Relaxed crystal structures

Sr2CaTi3O9 (P4/mmm), relaxed in r2SCAN+rVV10:
{"group": "P4/mmm", "cell": {"a": 3.879, "c": 11.633}, "sites": [["Sr", "2g", 0, 0, 0.3317], ["Ca", "1a", 0, 0, 0], ["Ti", "1d", 0.5, 0.5, 0.5], ["Ti", "2h", 0.5, 0.5, 0.1638], ["O", "1c", 0.5, 0.5, 0], ["O", "2e", 0, 0.5, 0.5], ["O", "2h", 0.5, 0.5, 0.3321], ["O", "4i", 0, 0.5, 0.1622]]}

Sr2CaZr3O9 (P4/mmm), relaxed in r2SCAN+rVV10:
{"group": "P4/mmm", "cell": {"a": 4.127, "c": 12.379}, "sites": [["Sr", "2g", 0, 0, 0.3325], ["Ca", "1a", 0, 0, 0], ["Zr", "1d", 0.5, 0.5, 0.5], ["Zr", "2h", 0.5, 0.5, 0.1648], ["O", "1c", 0.5, 0.5, 0], ["O", "2e", 0, 0.5, 0.5], ["O", "2h", 0.5, 0.5, 0.3326], ["O", "4i", 0, 0.5, 0.1636]]}

Sr2MgTi3O9 (P4/mmm), relaxed in r2SCAN+rVV10:
{"group": "P4/mmm", "cell": {"a": 3.868, "c": 11.568}, "sites": [["Sr", "2g", 0, 0, 0.3301], ["Mg", "1a", 0, 0, 0], ["Ti", "1d", 0.5, 0.5, 0.5], ["Ti", "2h", 0.5, 0.5, 0.161], ["O", "1c", 0.5, 0.5, 0], ["O", "2e", 0, 0.5, 0.5], ["O", "2h", 0.5, 0.5, 0.3309], ["O", "4i", 0, 0.5, 0.1578]]}

Ba2MgTi3O9 (P4/mmm), relaxed in r2SCAN+rVV10:
{"group": "P4/mmm", "cell": {"a": 3.929, "c": 11.719}, "sites": [["Ba", "2g", 0, 0, 0.3273], ["Mg", "1a", 0, 0, 0], ["Ti", "1d", 0.5, 0.5, 0.5], ["Ti", "2h", 0.5, 0.5, 0.1566], ["O", "1c", 0.5, 0.5, 0], ["O", "2e", 0, 0.5, 0.5], ["O", "2h", 0.5, 0.5, 0.3291], ["O", "4i", 0, 0.5, 0.1505]]}

Ba2CaTi3O9 (P4/mmm), relaxed in r2SCAN+rVV10:
{"group": "P4/mmm", "cell": {"a": 3.939, "c": 11.8}, "sites": [["Ba", "2g", 0, 0, 0.3293], ["Ca", "1a", 0, 0, 0], ["Ti", "1d", 0.5, 0.5, 0.5], ["Ti", "2h", 0.5, 0.5, 0.1595], ["O", "1c", 0.5, 0.5, 0], ["O", "2e", 0, 0.5, 0.5], ["O", "2h", 0.5, 0.5, 0.3303], ["O", "4i", 0, 0.5, 0.1554]]}

Ba2MgZr3O9 (P4/mmm), relaxed in r2SCAN+rVV10:
{"group": "P4/mmm", "cell": {"a": 4.158, "c": 12.445}, "sites": [["Ba", "2g", 0, 0, 0.3297], ["Mg", "1a", 0, 0, 0], ["Zr", "1d", 0.5, 0.5, 0.5], ["Zr", "2h", 0.5, 0.5, 0.1603], ["O", "1c", 0.5, 0.5, 0], ["O", "2e", 0, 0.5, 0.5], ["O", "2h", 0.5, 0.5, 0.3309], ["O", "4i", 0, 0.5, 0.1561]]}
